Relaxed structures: P213 CoSi(100) on Im-3m Cs(100)

2 cells of CoSi(100) on 1 of Cs(100), with [01-1] along [001]; the film is strained by −0.4% and −0.4% in the plane and +0.6% along its normal. The learned potential PET-MAD placed the film on the substrate, for up to three pairs of terminations. DFT then relaxed up to 6 Å on each side of the interface, with the rest of the substrate held and the rest of the film rigid, and the same atoms of each slab alone.

The interface (24 Co, 4 Cs and 24 Si atoms), relaxed in r2SCAN+rVV10:
52
Lattice="6.1606 0 0 0 6.1606 0 0 0 38.4" pbc="T T F"
Cs 3.081 3.079 7.237
Cs 0.001 6.155 10.315
Cs 3.158 3.059 13.912
Cs 0.12 6.139 16.766
Si 0.216 2.944 19.395
Si 3.293 6.022 19.386
Co 4.28 1.953 19.451
Co 1.185 5.045 19.492
Si 2.697 3.456 20.067
Si 5.765 0.376 20.152
Co 1.774 1.353 20.286
Co 4.851 4.43 20.289
Si 3.658 1.323 21.574
Co 5.785 2.231 21.571
Si 0.578 4.396 21.588
Co 2.71 5.305 21.562
Si 1.15 0.736 22.399
Si 4.222 3.814 22.399
Co 2.041 2.862 22.461
Co 5.119 5.941 22.461
Co 4.226 1.96 23.741
Co 1.147 5.042 23.741
Si 0.187 2.856 23.792
Si 3.267 5.938 23.79
Si 5.767 0.359 24.607
Si 2.686 3.439 24.607
Co 1.799 1.314 24.655
Co 4.879 4.395 24.655
Co 5.766 2.209 25.936
Co 2.686 5.289 25.936
Si 3.643 1.324 25.99
Si 0.562 4.404 25.99
Si 1.144 0.744 26.799
Co 2.037 2.866 26.841
Si 4.224 3.824 26.799
Co 5.117 5.946 26.841
Co 4.218 1.972 28.101
Co 1.138 5.053 28.101
Si 0.188 2.864 28.178
Si 3.269 5.944 28.178
Si 5.76 0.353 28.998
Co 1.787 1.305 28.983
Si 2.68 3.434 28.998
Co 4.867 4.386 28.983
Co 5.74 2.242 30.264
Co 2.659 5.322 30.264
Si 3.627 1.325 30.498
Si 0.546 4.405 30.498
Si 1.073 0.71 31.149
Co 2.053 2.825 31.08
Si 4.153 3.79 31.149
Co 5.133 5.906 31.08

The slab of Im-3m Cs(100) alone (4 Cs atoms), relaxed in r2SCAN+rVV10:
4
Lattice="6.1606 0 0 0 6.1606 0 0 0 22.4" pbc="T T F"
Cs 3.081 3.079 6.5
Cs 0.001 6.155 9.578
Cs 3.102 3.11 12.678
Cs 0.053 0.017 15.9

The strained slab of P213 CoSi(100) alone (24 Co and 24 Si atoms), relaxed in r2SCAN+rVV10:
48
Lattice="6.1606 0 0 0 6.1606 0 0 0 25.6" pbc="T T F"
Si 0.248 2.94 6.942
Si 3.328 6.021 6.942
Co 4.295 1.963 6.989
Co 1.214 5.043 6.989
Si 5.794 0.375 7.59
Si 2.714 3.456 7.59
Co 1.789 1.351 7.791
Co 4.869 4.431 7.791
Si 3.674 1.326 9.09
Co 5.804 2.226 9.072
Si 0.593 4.406 9.09
Co 2.723 5.306 9.072
Si 1.162 0.734 9.905
Si 4.242 3.814 9.905
Co 2.056 2.863 9.957
Co 5.136 5.943 9.957
Co 4.243 1.958 11.246
Co 1.163 5.039 11.246
Si 0.204 2.856 11.296
Si 3.285 5.937 11.296
Si 5.782 0.358 12.109
Si 2.702 3.438 12.109
Co 1.814 1.314 12.157
Co 4.895 4.394 12.157
Co 5.781 2.208 13.438
Co 2.701 5.288 13.438
Si 3.658 1.323 13.492
Si 0.578 4.404 13.492
Si 1.159 0.744 14.302
Co 2.052 2.865 14.344
Si 4.239 3.824 14.302
Co 5.133 5.945 14.344
Co 4.234 1.972 15.603
Co 1.153 5.052 15.603
Si 0.204 2.863 15.68
Si 3.284 5.943 15.68
Si 5.776 0.353 16.5
Co 1.802 1.305 16.485
Si 2.695 3.433 16.5
Co 4.883 4.385 16.485
Co 5.755 2.241 17.766
Co 2.675 5.321 17.766
Si 3.642 1.324 18
Si 0.562 4.405 18
Co 2.068 2.825 18.582
Co 5.148 5.905 18.582
Si 1.088 0.709 18.651
Si 4.168 3.79 18.651
